Relaxed point defects in HgCd4Te5 (I-4)

Each is one defect in a periodic cell, named by the atoms that it adds and removes. Nearby atoms may have rearranged, and its site needn't be the most stable one. Unless it was free, the lattice is the bulk crystal's, which may come from another functional.

One Te vacancy (Cd20Hg5Te24, charge +2), relaxed in r2SCAN:
49
Lattice="0 10.3724 0 -10.3724 0 0 -5.1862 5.1862 16.4031" pbc="T T T"
Cd -4.157 2.078 0.02
Cd -6.208 8.253 0.004
Te -3.094 4.158 1.59
Te -5.186 10.364 1.604
Te -7.233 6.221 1.683
Te -1.049 8.292 1.676
Hg -5.107 5.203 3.298
Cd -9.327 7.26 3.254
Cd -3.146 9.336 3.276
Cd -1.528 3.335 3.712
Cd -6.781 11.163 3.716
Te -4.142 7.282 4.94
Te -6.203 3.172 4.966
Te -10.334 5.228 4.954
Te -8.346 9.285 4.973
Te -2.091 11.341 4.982
Cd -8.309 4.135 6.629
Cd -12.443 6.256 6.595
Cd -6.233 8.265 6.608
Cd -4.151 12.448 6.639
Hg -10.357 10.396 6.696
Te -3.091 4.165 8.199
Te -7.273 6.214 8.219
Te -11.407 8.293 8.234
Te -5.198 10.358 8.205
Te -9.324 12.467 8.253
Hg -5.189 5.167 9.822
Cd -3.113 9.351 9.825
Cd -11.426 3.125 9.852
Cd -9.328 7.262 9.853
Cd -7.237 11.41 9.852
Te -4.143 7.262 11.434
Te -10.384 5.193 11.465
Te -8.269 9.331 11.463
Te -12.442 11.407 11.461
Te -6.236 13.497 11.476
Cd -12.473 6.235 13.042
Cd -6.181 8.293 13.045
Hg -10.338 10.389 13.047
Cd -4.151 12.451 13.044
Cd -8.333 4.146 13.072
Te -7.32 6.272 14.702
Te -11.353 8.258 14.703
Te -5.237 10.398 14.717
Te -9.335 12.454 14.746
Te -13.415 14.498 14.714
Hg -5.441 15.071 15.949
Cd -13.225 9.824 15.966
Cd -7.272 11.456 16.391

One Te vacancy (Cd20Hg5Te24, charge -2), relaxed in r2SCAN:
49
Lattice="0 10.3724 0 -10.3724 0 0 -5.1862 5.1862 16.4031" pbc="T T T"
Cd -1.904 6.245 0.012
Cd -8.125 3.537 0.525
Hg -10.654 1.337 1.396
Te -0.959 8.476 1.496
Te -3.234 4.197 1.551
Te -7.356 6.197 1.557
Te -5.2 10.335 1.575
Cd -7.441 1.631 2.464
Hg -5.314 5.264 3.249
Cd -9.395 7.365 3.189
Cd -3.079 9.276 3.152
Cd -1.334 3.138 3.324
Te -8.234 9.563 4.608
Te -6.272 3.064 4.821
Te -10.372 5.161 4.813
Te -4.153 7.286 4.905
Te -2.161 11.354 4.962
Cd -6.344 8.376 6.388
Hg -10.267 10.299 6.4
Cd -8.29 4.112 6.502
Cd -2.079 6.181 6.51
Cd -4.254 12.436 6.546
Te -7.242 6.23 8.107
Te -11.369 8.269 8.14
Te -3.111 4.115 8.181
Te -5.217 10.318 8.177
Te -9.329 12.408 8.164
Cd -9.299 7.218 9.813
Cd -3.101 9.275 9.807
Cd -11.399 13.432 9.841
Hg -5.194 5.168 9.886
Cd -7.261 11.395 9.858
Te -10.31 5.134 11.461
Te -4.114 7.235 11.505
Te -8.233 9.272 11.477
Te -12.453 11.351 11.467
Te -6.147 13.396 11.537
Hg -10.35 10.296 13.147
Cd -8.202 4.186 13.177
Cd -12.431 6.04 13.168
Cd -6.211 8.254 13.248
Cd -14.428 12.347 13.327
Te -11.413 8.206 14.733
Te -9.234 12.392 14.737
Te -7.031 6.114 14.866
Te -13.605 14.539 14.886
Te -4.979 10.153 14.983
Cd -9.245 7.142 16.254
Cd -11.416 13.445 16.274

One Te vacancy (Cd20Hg5Te24, charge -1, atomic moments summing to 0.5 μB), loosely relaxed in r2SCAN:
49
Lattice="0 10.3724 0 -10.3724 0 0 -5.1862 5.1862 16.4031" pbc="T T T"
Cd -1.93 6.316 0.038
Cd -8.173 3.816 0.207
Hg -10.14 1.439 1.299
Te -3.175 4.174 1.528
Te -0.94 8.536 1.487
Te -7.333 6.171 1.602
Te -5.213 10.34 1.555
Cd -7.455 1.352 2.693
Cd -3.082 9.247 3.144
Cd -9.452 7.316 3.186
Cd -1.343 3.101 3.33
Hg -5.241 5.204 3.257
Te -8.262 9.486 4.652
Te -6.311 3.042 4.787
Te -10.388 5.132 4.811
Te -4.153 7.262 4.895
Te -2.121 11.31 4.922
Cd -6.309 8.344 6.424
Cd -8.313 4.107 6.505
Cd -2.083 6.164 6.519
Hg -10.258 10.289 6.481
Cd -4.236 12.41 6.492
Te -7.267 6.221 8.111
Te -3.131 4.087 8.163
Te -11.397 8.255 8.159
Te -5.217 10.328 8.17
Te -9.335 12.413 8.184
Cd -9.329 7.202 9.833
Cd -3.116 9.296 9.827
Hg -5.206 5.166 9.85
Cd -7.256 11.394 9.864
Cd -11.416 13.439 9.857
Te -10.314 5.124 11.502
Te -4.138 7.228 11.488
Te -8.261 9.272 11.483
Te -12.478 11.375 11.501
Te -6.181 13.429 11.532
Cd -12.476 6.027 13.149
Hg -10.354 10.347 13.135
Cd -8.19 4.21 13.236
Cd -6.244 8.218 13.217
Cd -14.467 12.441 13.299
Te -11.392 8.184 14.72
Te -9.273 12.414 14.767
Te -6.981 6.132 14.94
Te -5.063 10.223 14.904
Te -13.651 14.583 14.929
Cd -9.229 7.145 16.258
Cd -11.474 13.448 16.274

One interstitial Te atom (Cd20Hg5Te26, charge -2), loosely relaxed in r2SCAN:
51
Lattice="0 10.3724 0 -10.3724 0 0 -5.1862 5.1862 16.4031" pbc="T T T"
Hg -0.084 10.286 0.004
Te -7.149 6.062 1.417
Te -2.958 4.043 1.491
Te -9.372 1.982 1.586
Te -1.07 8.198 1.629
Te -5.208 10.358 1.582
Hg -4.994 5.128 3.048
Cd -9.372 6.733 3.004
Cd -7.488 10.896 3.158
Cd -1.056 2.927 3.341
Cd -3.127 9.388 3.275
Te -8.324 8.629 4.634
Te -10.557 5.067 4.944
Te -4.061 7.33 4.855
Te -2.032 11.295 4.984
Te -5.748 3.986 5.376
Te -7.766 12.117 5.626
Cd -6.213 8.255 6.44
Cd -3.997 2.168 6.542
Hg -9.94 10.562 6.499
Cd -2.097 6.358 6.627
Cd -8.665 4.159 6.861
Te -11.36 8.478 8.139
Te -5.219 10.417 8.113
Te -2.995 4.231 8.345
Te -7.352 6.32 8.252
Te -9.566 12.66 8.827
Hg -5.228 5.226 9.746
Cd -3.157 9.372 9.707
Cd -9.418 7.378 9.833
Cd -7.239 11.505 9.809
Cd -11.605 3.308 10.312
Te -4.17 7.317 11.432
Te -8.259 9.388 11.469
Te -6.168 13.524 11.505
Te -12.573 11.349 11.558
Te -10.363 5.408 11.656
Hg -10.384 10.362 13.042
Cd -8.289 4.139 13.066
Cd -12.563 6.28 13.145
Cd -6.242 8.276 13.087
Cd -4.206 12.423 13.189
Te -7.275 6.196 14.72
Te -11.403 8.29 14.726
Te -9.356 12.453 14.691
Te -5.214 10.319 14.764
Te -13.512 14.522 14.751
Cd -9.359 7.218 16.339
Cd -13.51 9.195 16.332
Cd -7.303 11.417 16.324
Cd -11.421 13.48 16.345

Hg in place of one Te atom (Cd20Hg6Te24, charge +2), relaxed in r2SCAN:
50
Lattice="0 10.3724 0 -10.3724 0 0 -5.1862 5.1862 16.4031" pbc="T T T"
Cd -4.175 2.077 0.026
Cd -6.208 8.236 0.034
Te -3.062 4.126 1.6
Te -5.22 10.367 1.614
Te -7.23 6.182 1.703
Te -1.081 8.272 1.687
Hg -9.628 1.492 2.103
Hg -5.084 5.159 3.309
Cd -9.34 7.233 3.257
Cd -3.183 9.326 3.297
Cd -1.353 3.211 3.592
Cd -6.975 11.226 3.592
Te -6.237 3.144 4.943
Te -10.342 5.188 4.934
Te -4.151 7.25 4.943
Te -8.349 9.259 4.974
Te -2.112 11.324 4.994
Cd -8.316 4.133 6.623
Cd -12.447 6.224 6.582
Cd -6.223 8.25 6.615
Cd -4.187 12.442 6.629
Hg -10.366 10.37 6.706
Te -3.102 4.139 8.196
Te -7.287 6.207 8.223
Te -11.417 8.26 8.233
Te -5.206 10.35 8.209
Te -9.335 12.456 8.249
Hg -5.196 5.158 9.818
Cd -3.115 9.341 9.832
Cd -9.343 7.244 9.873
Cd -7.248 11.406 9.86
Cd -11.428 13.49 9.863
Te -4.153 7.252 11.443
Te -10.389 5.178 11.502
Te -8.278 9.32 11.475
Te -12.461 11.404 11.48
Te -6.24 13.489 11.495
Hg -10.344 10.389 13.045
Cd -12.487 6.231 13.062
Cd -6.185 8.291 13.059
Cd -4.157 12.462 13.074
Cd -8.322 14.513 13.107
Te -7.308 6.28 14.735
Te -11.374 8.253 14.721
Te -5.236 10.385 14.739
Te -9.349 12.445 14.761
Te -13.417 14.505 14.759
Cd -13.273 9.733 16.045
Hg -5.401 15.149 16.039
Cd -7.288 11.429 16.381

Hg in place of one Te atom (Cd20Hg6Te24, charge -2), relaxed in r2SCAN:
50
Lattice="0 10.3724 0 -10.3724 0 0 -5.1862 5.1862 16.4031" pbc="T T T"
Cd -2.03 6.309 0.1
Hg -0.273 1.958 0.289
Te -7.431 6.095 1.489
Te -0.928 8.509 1.481
Te -3.148 4.139 1.627
Te -5.117 10.283 1.612
Hg -8.699 2.353 2.291
Cd -1.082 2.629 3.041
Hg -5.306 5.197 3.111
Cd -9.496 7.167 3.146
Cd -3.02 9.143 3.207
Cd -6.828 11.281 3.611
Te -10.436 4.988 4.747
Te -4.161 7.166 4.898
Te -8.265 9.189 4.873
Te -2.152 11.239 4.987
Te -6.02 3.164 5.092
Cd -8.337 4.117 6.436
Cd -12.383 6.133 6.455
Hg -10.315 10.299 6.499
Cd -6.2 8.227 6.555
Cd -4.022 12.411 6.729
Te -9.323 12.42 8.143
Te -7.292 6.161 8.157
Te -11.428 8.233 8.162
Te -5.169 10.294 8.225
Te -3.043 4.181 8.263
Cd -9.351 7.221 9.799
Cd -7.238 11.423 9.79
Hg -5.21 5.209 9.859
Cd -13.452 9.289 9.878
Cd -11.361 13.427 9.85
Te -8.32 9.345 11.36
Te -10.358 5.149 11.462
Te -4.145 7.252 11.526
Te -12.471 11.415 11.493
Te -6.208 13.46 11.465
Cd -6.304 8.346 13.085
Hg -10.331 10.372 13.118
Cd -8.306 14.44 13.113
Cd -12.457 6.066 13.168
Cd -14.46 12.595 13.208
Te -11.407 8.266 14.647
Te -7.34 6.238 14.658
Te -5.252 10.464 14.668
Te -9.364 12.441 14.817
Te -13.686 14.66 14.927
Cd -13.635 9.002 16.23
Cd -11.579 13.465 16.343
Cd -9.381 7.258 16.351

Hg in place of one Te atom (Cd20Hg6Te24, charge +1, atomic moments summing to 0.5 μB), loosely relaxed in r2SCAN:
50
Lattice="0 10.3724 0 -10.3724 0 0 -5.1862 5.1862 16.4031" pbc="T T T"
Cd -4.194 2.017 0.012
Cd -2.079 6.263 0.02
Cd -6.27 8.287 0.013
Te -3.027 4.078 1.586
Te -1.048 8.348 1.586
Te -7.253 6.171 1.7
Te -5.274 10.371 1.681
Hg -9.325 1.865 1.958
Cd -9.42 7.256 3.207
Cd -3.147 9.259 3.228
Hg -5.076 5.141 3.269
Cd -1.276 3.193 3.58
Cd -7.113 11.387 3.577
Te -10.31 5.185 4.946
Te -4.145 7.234 4.933
Te -8.307 9.239 4.932
Te -2.059 11.286 4.935
Te -6.146 3.16 5.015
Cd -8.28 4.116 6.634
Cd -12.445 6.192 6.569
Cd -6.221 8.227 6.599
Hg -10.313 10.31 6.637
Cd -4.09 12.385 6.617
Te -3.101 4.121 8.203
Te -7.286 6.203 8.249
Te -11.428 8.248 8.216
Te -5.187 10.323 8.2
Te -9.345 12.423 8.225
Cd -7.246 11.392 9.827
Hg -5.189 5.152 9.852
Cd -9.366 7.241 9.879
Cd -13.486 9.307 9.852
Cd -11.437 13.437 9.859
Te -10.418 5.148 11.469
Te -4.153 7.234 11.483
Te -8.305 9.333 11.463
Te -12.479 11.374 11.502
Te -6.244 13.451 11.489
Cd -12.512 6.108 13.107
Cd -6.259 8.23 13.071
Hg -10.363 10.354 13.103
Cd -4.174 12.441 13.122
Cd -8.373 14.424 13.075
Te -7.43 6.207 14.643
Te -11.434 8.202 14.741
Te -5.272 10.324 14.739
Te -9.377 12.409 14.806
Te -13.532 14.472 14.796
Cd -13.325 9.678 16.089
Hg -5.252 5.482 16.332

Hg in place of one Te atom (Cd20Hg6Te24, charge -1, atomic moments summing to 0.5 μB), relaxed in r2SCAN:
50
Lattice="0 10.3724 0 -10.3724 0 0 -5.1862 5.1862 16.4031" pbc="T T T"
Cd -2.027 6.343 0.082
Hg -0.427 2.091 0.405
Te -0.899 8.532 1.438
Te -7.388 6.125 1.52
Te -3.2 4.181 1.583
Te -5.113 10.27 1.596
Hg -8.635 2.307 2.23
Cd -1.141 2.926 3.148
Cd -9.483 7.218 3.119
Hg -5.323 5.173 3.192
Cd -2.99 9.148 3.154
Cd -6.815 11.214 3.618
Te -10.368 5.042 4.769
Te -4.129 7.185 4.872
Te -8.259 9.163 4.898
Te -2.067 11.272 4.889
Te -6.02 3.112 5.084
Cd -8.295 4.079 6.478
Cd -12.405 6.121 6.468
Hg -10.307 10.303 6.51
Cd -6.174 8.198 6.559
Cd -3.958 12.384 6.683
Te -11.425 8.226 8.143
Te -7.285 6.149 8.166
Te -5.148 10.293 8.193
Te -9.32 12.406 8.161
Te -3.038 4.153 8.256
Cd -9.36 7.206 9.801
Cd -7.226 11.383 9.792
Hg -5.211 5.173 9.861
Cd -13.458 9.266 9.867
Cd -11.357 13.424 9.872
Te -8.345 9.324 11.382
Te -10.365 5.151 11.485
Te -4.15 7.225 11.511
Te -12.47 11.389 11.494
Te -6.205 13.429 11.466
Cd -6.323 8.274 13.062
Hg -10.369 10.333 13.142
Cd -8.305 14.418 13.102
Cd -12.493 6.027 13.169
Cd -14.438 12.594 13.2
Te -5.297 10.441 14.632
Te -7.312 6.194 14.69
Te -11.479 8.232 14.694
Te -9.376 12.422 14.798
Te -13.724 14.656 14.953
Cd -13.657 9.2 16.23
Cd -9.388 7.235 16.327
Cd -11.571 13.482 16.297

Cd in place of one Te atom (Cd21Hg5Te24, charge +2), relaxed in r2SCAN:
50
Lattice="0 10.3724 0 -10.3724 0 0 -5.1862 5.1862 16.4031" pbc="T T T"
Cd -4.182 2.1 0.014
Cd -6.234 8.24 0.01
Cd -10.224 2.441 0.93
Te -3.127 4.196 1.595
Te -5.172 10.349 1.597
Te -7.259 6.189 1.666
Te -1.026 8.309 1.673
Hg -5.164 5.219 3.333
Cd -9.312 7.26 3.268
Cd -3.123 9.333 3.28
Cd -1.314 3.245 3.506
Cd -6.795 11.159 3.682
Te -10.34 5.208 4.923
Te -4.14 7.285 4.936
Te -2.072 11.373 4.94
Te -6.208 3.151 4.965
Te -8.342 9.291 4.976
Cd -8.322 4.132 6.611
Cd -12.443 6.227 6.571
Cd -6.232 8.265 6.608
Cd -4.128 12.46 6.617
Hg -10.383 10.401 6.676
Te -3.088 4.162 8.206
Te -7.277 6.207 8.209
Te -11.416 8.282 8.21
Te -5.186 10.367 8.19
Te -9.329 12.461 8.245
Hg -5.194 5.171 9.822
Cd -9.333 7.268 9.837
Cd -3.117 9.341 9.82
Cd -7.236 11.406 9.84
Cd -11.42 3.12 9.858
Te -4.148 7.26 11.443
Te -10.382 5.201 11.465
Te -8.301 9.342 11.46
Te -12.458 11.408 11.466
Te -6.236 13.49 11.478
Cd -6.206 8.308 13.028
Cd -12.467 6.232 13.052
Hg -10.371 10.387 13.067
Cd -4.141 12.483 13.062
Cd -8.343 14.488 13.064
Te -7.345 6.279 14.688
Te -11.402 8.267 14.724
Te -5.246 10.406 14.709
Te -9.358 12.456 14.749
Te -13.437 14.527 14.745
Hg -5.374 15.256 16.091
Cd -13.373 9.584 16.152
Cd -7.277 11.481 16.378

Cd in place of one Te atom (Cd21Hg5Te24, charge +4), relaxed in r2SCAN:
50
Lattice="0 10.3724 0 -10.3724 0 0 -5.1862 5.1862 16.4031" pbc="T T T"
Cd -4.336 2.055 0.123
Cd -2.079 6.433 0.073
Cd -6.19 8.252 0.066
Te -3.101 4.183 1.688
Te -7.219 6.197 1.694
Te -5.172 10.314 1.682
Te -0.976 8.349 1.751
Cd -9.27 7.252 3.313
Cd -3.103 9.344 3.328
Hg -5.402 5.32 3.646
Cd -1.47 3.297 3.815
Cd -6.813 11.125 3.751
Te -10.278 5.214 4.972
Te -4.044 7.285 5.001
Te -8.309 9.243 5.036
Te -2.03 11.3 5.03
Te -6.172 3.077 5.057
Cd -12.357 6.204 6.647
Cd -6.177 8.242 6.641
Cd -8.297 4.097 6.661
Cd -4.061 12.403 6.693
Hg -10.303 10.364 6.756
Te -3.046 4.135 8.225
Te -7.251 6.191 8.213
Te -5.148 10.326 8.226
Te -11.373 8.266 8.257
Te -9.286 12.442 8.287
Hg -5.171 5.163 9.753
Cd -9.292 7.239 9.837
Cd -13.456 9.308 9.827
Cd -7.181 11.38 9.826
Cd -11.387 13.469 9.859
Te -4.064 7.191 11.421
Te -8.265 9.331 11.441
Te -10.369 5.19 11.467
Te -12.366 11.348 11.463
Te -6.18 13.477 11.452
Cd -6.153 8.239 12.849
Cd -14.335 12.654 12.882
Cd -8.414 14.253 12.895
Cd -12.438 6.189 13.072
Hg -10.275 10.372 13.067
Te -7.364 6.205 14.683
Te -11.34 8.25 14.681
Te -5.198 10.437 14.688
Te -9.337 12.429 14.801
Te -13.388 14.503 14.78
Cd -13.167 9.811 15.976
Hg -5.424 15.042 15.97
Cd -6.547 8.454 16.114

Cd in place of one Te atom (Cd21Hg5Te24, charge -2), relaxed in r2SCAN:
50
Lattice="0 10.3724 0 -10.3724 0 0 -5.1862 5.1862 16.4031" pbc="T T T"
Cd -1.988 6.292 0.126
Hg -0.348 1.994 0.255
Te -7.443 6.074 1.482
Te -0.911 8.504 1.509
Te -3.15 4.128 1.63
Te -5.085 10.27 1.614
Cd -8.853 2.298 2.229
Cd -1.139 2.596 3.069
Hg -5.313 5.214 3.097
Cd -9.47 7.173 3.181
Cd -3.003 9.143 3.235
Cd -6.891 11.358 3.49
Te -10.443 4.998 4.756
Te -4.164 7.162 4.902
Te -8.225 9.207 4.857
Te -2.185 11.237 5.037
Te -6.048 3.168 5.066
Cd -8.339 4.144 6.436
Cd -12.39 6.146 6.476
Hg -10.295 10.277 6.453
Cd -6.2 8.23 6.562
Cd -4.082 12.454 6.751
Te -9.331 12.42 8.115
Te -7.288 6.166 8.177
Te -11.417 8.241 8.173
Te -5.17 10.301 8.236
Te -3.056 4.196 8.288
Cd -9.363 7.2 9.821
Cd -7.265 11.436 9.77
Cd -11.359 13.415 9.83
Hg -5.225 5.232 9.897
Cd -13.445 9.299 9.879
Te -8.324 9.348 11.354
Te -10.326 5.107 11.476
Te -4.117 7.258 11.539
Te -12.453 11.417 11.501
Te -6.188 13.445 11.465
Cd -6.287 8.378 13.055
Hg -10.303 10.407 13.12
Cd -8.272 14.393 13.13
Cd -12.42 6.039 13.155
Cd -14.44 12.595 13.221
Te -7.341 6.264 14.624
Te -11.376 8.258 14.616
Te -5.23 10.457 14.678
Te -9.341 12.43 14.854
Te -13.668 14.668 14.932
Cd -13.598 8.944 16.211
Cd -9.379 7.249 16.346
Cd -11.574 13.46 16.362

Cd in place of one Te atom (Cd21Hg5Te24, charge +3, atomic moments summing to 0.5 μB), relaxed in r2SCAN:
50
Lattice="0 10.3724 0 -10.3724 0 0 -5.1862 5.1862 16.4031" pbc="T T T"
Cd -4.257 2.081 0.038
Cd -2.112 6.346 -0.001
Cd -6.219 8.248 0.04
Cd -0.595 2.912 0.322
Te -3.09 4.164 1.606
Te -5.173 10.342 1.628
Te -7.235 6.176 1.666
Te -1.015 8.303 1.705
Cd -9.286 7.248 3.279
Cd -3.12 9.338 3.295
Hg -5.23 5.242 3.439
Cd -1.397 3.262 3.667
Cd -6.792 11.145 3.719
Te -10.314 5.209 4.941
Te -6.175 3.12 5.005
Te -4.1 7.28 4.957
Te -8.326 9.267 4.993
Te -2.052 11.327 4.985
Cd -8.303 4.122 6.624
Cd -12.414 6.214 6.602
Cd -6.21 8.256 6.62
Hg -10.33 10.38 6.717
Cd -4.091 12.43 6.662
Te -3.059 4.146 8.226
Te -7.257 6.195 8.213
Te -11.397 8.27 8.226
Te -5.17 10.346 8.213
Te -9.301 12.458 8.26
Hg -5.18 5.158 9.8
Cd -9.316 7.249 9.831
Cd -13.471 9.317 9.824
Cd -7.211 11.404 9.841
Cd -11.389 13.486 9.871
Te -4.122 7.232 11.438
Te -8.296 9.34 11.443
Te -10.355 5.2 11.485
Te -12.424 11.381 11.46
Te -6.211 13.484 11.49
Cd -6.198 8.293 12.944
Cd -14.441 12.523 13.007
Cd -8.335 14.444 13.044
Cd -12.455 6.215 13.051
Hg -10.335 10.387 13.062
Te -7.315 6.305 14.734
Te -11.391 8.267 14.7
Te -5.263 10.403 14.703
Te -9.36 12.46 14.762
Te -13.41 14.514 14.751
Hg -5.379 15.128 16.046
Cd -13.317 9.644 16.095

Cd in place of one Te atom (Cd21Hg5Te24, charge -1, atomic moments summing to 0.5 μB), relaxed in r2SCAN:
50
Lattice="0 10.3724 0 -10.3724 0 0 -5.1862 5.1862 16.4031" pbc="T T T"
Cd -4.12 2.006 0.029
Cd -2.044 6.335 0.137
Te -0.915 8.529 1.48
Te -3.13 4.141 1.635
Te -7.434 6.017 1.563
Te -5.152 10.247 1.627
Cd -9.217 2.202 2.172
Hg -5.278 5.134 3.203
Cd -9.508 7.215 3.178
Cd -3.01 9.195 3.201
Cd -1.15 3.067 3.371
Cd -7.099 11.34 3.376
Te -4.183 7.207 4.88
Te -8.28 9.21 4.88
Te -6.15 3.089 5.022
Te -10.417 5.19 4.965
Te -2.154 11.313 4.959
Cd -8.306 4.132 6.541
Hg -10.347 10.308 6.482
Cd -2.124 6.232 6.57
Cd -6.221 8.247 6.556
Cd -4.11 12.415 6.669
Te -7.253 6.184 8.208
Te -11.439 8.291 8.216
Te -5.184 10.308 8.231
Te -9.346 12.41 8.155
Te -3.093 4.152 8.252
Cd -9.354 7.22 9.806
Cd -7.263 11.416 9.795
Cd -11.394 13.424 9.839
Hg -5.182 5.196 9.901
Cd -13.487 9.304 9.903
Te -10.34 5.128 11.447
Te -8.325 9.338 11.39
Te -12.464 11.403 11.51
Te -6.245 13.46 11.476
Te -4.137 7.251 11.566
Cd -12.403 6.071 13.137
Cd -6.332 8.307 13.103
Hg -10.332 10.375 13.118
Cd -14.524 12.514 13.15
Cd -8.299 14.49 13.154
Te -7.271 6.205 14.74
Te -11.308 8.219 14.681
Te -5.297 10.438 14.703
Te -9.341 12.425 14.811
Te -13.566 14.538 14.852
Hg -14.938 6.704 15.881
Cd -13.546 9.173 16.124
Cd -11.51 13.378 16.398

Cd in place of one Te atom (Cd21Hg5Te24, charge -3, atomic moments summing to 0.5 μB), loosely relaxed in r2SCAN:
50
Lattice="0 10.3724 0 -10.3724 0 0 -5.1862 5.1862 16.4031" pbc="T T T"
Cd -6.304 8.198 0.032
Cd -1.983 6.372 0.121
Te -7.455 6.059 1.528
Te -0.856 8.586 1.475
Te -3.187 4.215 1.604
Te -5.064 10.259 1.605
Cd -9.2 2.206 2.249
Cd -1.132 3.094 3.213
Hg -5.317 5.231 3.175
Cd -9.422 7.283 3.187
Cd -2.95 9.255 3.207
Cd -7.035 1.069 3.27
Te -10.449 5.25 4.928
Te -4.143 7.26 4.88
Te -8.215 9.283 4.877
Te -6.1 3.152 5.038
Te -2.156 11.393 4.954
Hg -10.338 10.355 6.416
Cd -8.329 4.156 6.462
Cd -6.212 8.249 6.548
Cd -2.107 6.257 6.578
Cd -4.112 12.42 6.682
Te -9.333 12.438 8.142
Te -7.259 6.175 8.186
Te -11.424 8.332 8.206
Te -5.178 10.302 8.24
Te -3.09 4.17 8.251
Cd -9.344 7.234 9.781
Cd -7.266 11.412 9.789
Cd -11.401 13.421 9.82
Hg -5.207 5.183 9.91
Cd -13.481 9.29 9.906
Te -10.377 5.148 11.408
Te -8.304 9.322 11.379
Te -12.44 11.386 11.487
Te -6.243 13.425 11.5
Te -4.144 7.244 11.569
Cd -6.33 8.295 13.128
Cd -8.358 14.47 13.111
Cd -12.415 6.075 13.157
Hg -10.322 10.321 13.168
Cd -14.516 12.394 13.156
Te -7.365 6.188 14.674
Te -11.428 8.231 14.723
Te -5.233 10.34 14.77
Te -9.327 12.42 14.816
Te -13.52 14.444 14.776
Hg -15.146 6.326 16.193
Cd -9.341 7.249 16.392
Cd -13.66 8.882 16.372

One interstitial Cd atom (Cd41Hg10Te50, charge +2), relaxed in r2SCAN:
101
Lattice="-10.3724 -10.3724 -6.5612 -15.5586 5.1862 -3.2806 10.3724 0 -13.1225" pbc="T T T"
Cd -8.287 -6.211 -19.829
Cd -4.131 -8.314 -19.706
Cd -12.452 -4.136 -19.708
Te -13.489 -6.201 -18.065
Te -3.044 -6.246 -18.085
Te -17.603 -4.15 -18.067
Te -7.214 -4.109 -18.068
Te -11.428 -2.061 -18.067
Te 1.046 -8.284 -18.05
Cd -11.511 -7.303 -16.413
Cd -0.992 -7.245 -16.386
Cd -8.246 -6.247 -16.438
Hg -15.56 -5.212 -16.381
Hg -4.945 -5.123 -16.38
Cd 1.063 -3.113 -16.416
Cd -9.349 -2.969 -16.423
Cd -13.479 -1.022 -16.409
Cd -3.091 -1.017 -16.434
Cd -7.259 1.068 -16.413
Te -10.358 -5.166 -14.755
Te 0.016 -5.163 -14.762
Te -14.522 -3.096 -14.785
Te 6.234 -3.091 -14.767
Te 2.137 -1.037 -14.794
Te -12.446 1.037 -14.765
Te -2.112 1.091 -14.794
Te -6.211 3.116 -14.765
Te -6.176 -7.278 -14.73
Te -20.756 -5.205 -14.746
Te -4.103 -3.045 -14.714
Te -8.266 -0.998 -14.747
Hg -0.178 -0.349 -13.416
Cd -18.664 -6.223 -13.118
Cd -2.039 -4.158 -13.109
Cd -16.571 -2.061 -13.114
Cd -6.219 -2.054 -13.1
Cd 4.167 -2.094 -13.106
Hg -10.367 0.034 -13.12
Cd -4.174 2.085 -13.1
Cd -8.277 4.131 -13.12
Cd -3.961 -8.383 -12.979
Cd -8.272 -6.226 -12.976
Cd -12.578 -4.064 -13.007
Te -13.456 -6.247 -11.482
Te -3.091 -6.197 -11.457
Te -17.62 -4.141 -11.505
Te -11.372 -2.054 -11.468
Te -15.543 -0.004 -11.474
Te -5.182 0.014 -11.474
Te 5.223 -0.01 -11.496
Te -9.319 2.086 -11.468
Te 1.046 2.056 -11.512
Te -9.337 -8.321 -11.45
Te -7.233 -4.116 -11.448
Te -1.039 -2.095 -11.427
Hg -15.55 -5.176 -9.877
Cd -19.682 -3.107 -9.87
Cd -7.252 -9.333 -9.816
Cd -11.391 -7.251 -9.811
Hg -25.917 -5.181 -9.839
Hg -5.176 -5.183 -9.789
Cd -9.319 -3.102 -9.809
Cd 1.067 -3.135 -9.821
Cd -13.462 -1.026 -9.849
Cd -3.134 -1.02 -9.834
Cd 3.154 0.901 -9.838
Cd -7.257 1.041 -9.832
Cd -11.395 3.082 -9.827
Te -12.431 -9.335 -8.207
Te -16.557 -7.268 -8.232
Te -6.22 -7.265 -8.189
Te -20.759 -5.164 -8.235
Te -10.354 -5.178 -8.194
Te -14.472 -3.123 -8.222
Te -4.129 -3.093 -8.19
Te 2.074 -1.071 -8.166
Te -18.681 -1.028 -8.221
Te -8.277 -1.028 -8.196
Te -12.444 1.029 -8.193
Te -2.077 1.022 -8.179
Te -6.225 3.106 -8.188
Cd -16.499 -1.917 -6.705
Cd -8.287 -6.217 -6.56
Cd -12.404 -4.118 -6.558
Cd -2.062 -4.146 -6.574
Cd -6.212 -2.068 -6.561
Hg -10.36 -0.004 -6.57
Cd -14.5 2.086 -6.564
Cd -4.158 2.071 -6.558
Hg -0.009 -0.029 -6.528
Te -7.255 -4.139 -4.937
Te -11.389 -2.065 -4.905
Te -1.039 -2.098 -4.903
Te -15.547 0.022 -4.913
Te -5.176 0 -4.924
Te -9.326 2.08 -4.931
Te -13.476 4.147 -4.921
Hg -5.19 -5.15 -3.283
Cd -3.103 -1.023 -3.289
Cd -7.251 1.061 -3.324
Cd -11.384 3.13 -3.32
